Relaxed structures: I4/mmm Gd2BiO2(001) on F-43m ZnS(100)

2 cells of Gd2BiO2(001) on 2 of ZnS(100), with [110] along [001]; the film is strained by −2.2% and −2.2% in the plane and +1.3% along its normal. The learned potential PET-MAD placed the film on the substrate, for up to three pairs of terminations. DFT then relaxed up to 6 Å on each side of the interface, with the rest of the substrate held and the rest of the film rigid, and the same atoms of each slab alone.

The strained slab of I4/mmm Gd2BiO2(001) alone (4 Bi, 8 Gd and 8 O atoms), relaxed in r2SCAN+rVV10:
20
Lattice="3.7975 3.7975 0 -3.7975 3.7975 0 0 0 25.6" pbc="T T F"
Gd 0.69 1.897 7.043
Gd 0.69 5.694 7.043
O -1.209 1.897 8.116
O -3.108 3.796 8.116
O 0.69 3.796 8.116
O -1.209 5.694 8.116
Gd -1.209 3.796 9.385
Gd 2.589 3.796 9.385
Bi 0.69 1.896 11.492
Bi 0.69 5.694 11.492
Gd -1.218 3.796 13.732
Gd 2.579 3.796 13.732
O -1.216 1.897 14.835
O -3.115 3.795 14.835
O 0.682 3.795 14.835
O -1.216 5.694 14.835
Gd 0.68 1.896 15.989
Gd 0.68 5.693 15.989
Bi -1.213 3.792 18.444
Bi 2.585 3.792 18.444

The interface (4 Bi, 8 Gd, 8 O, 14 S and 14 Zn atoms), relaxed in r2SCAN+rVV10:
48
Lattice="3.7975 3.7975 0 -3.7975 3.7975 0 0 0 44.8" pbc="T T F"
Zn 1.893 1.901 7.216
S -0.215 1.901 7.417
S 0.205 5.699 7.413
Zn -0.002 0.001 8.803
Zn -0.002 3.801 8.803
S -1.901 3.815 10.155
S 1.896 3.783 10.154
Zn -1.898 1.899 11.494
Zn 1.899 1.901 11.515
S 0 1.899 12.837
S 0 5.696 12.837
Zn 0 0 14.18
Zn 0 3.797 14.18
S -1.899 3.798 15.523
S 1.899 3.797 15.523
Zn -1.899 1.899 16.865
Zn 1.899 1.899 16.865
S 0 1.899 18.208
S 0 5.696 18.208
Zn -3.789 3.797 19.548
Zn -0.014 3.797 19.539
S -1.895 3.797 20.89
S 1.889 3.796 20.865
Zn 1.857 1.927 22.219
Zn 1.857 5.666 22.219
S -0.02 1.816 23.581
S -0.021 5.776 23.581
Zn -1.044 3.795 24.462
Gd 0.992 1.832 26.21
Gd 0.992 5.756 26.21
O 1.018 3.794 27.278
O -0.899 1.872 27.368
O -2.834 3.794 27.447
O -0.899 5.715 27.368
Gd -0.875 3.794 28.494
Gd 2.855 3.794 28.567
Bi 0.985 1.894 30.807
Bi 0.985 5.691 30.807
Gd -0.924 3.793 33.047
Gd 2.873 3.793 33.047
O -0.922 1.894 34.15
O -2.821 3.792 34.15
O 0.977 3.792 34.15
O -0.922 5.692 34.15
Gd 0.975 1.893 35.304
Gd 0.975 5.691 35.304
Bi -0.919 3.789 37.759
Bi 2.879 3.789 37.759
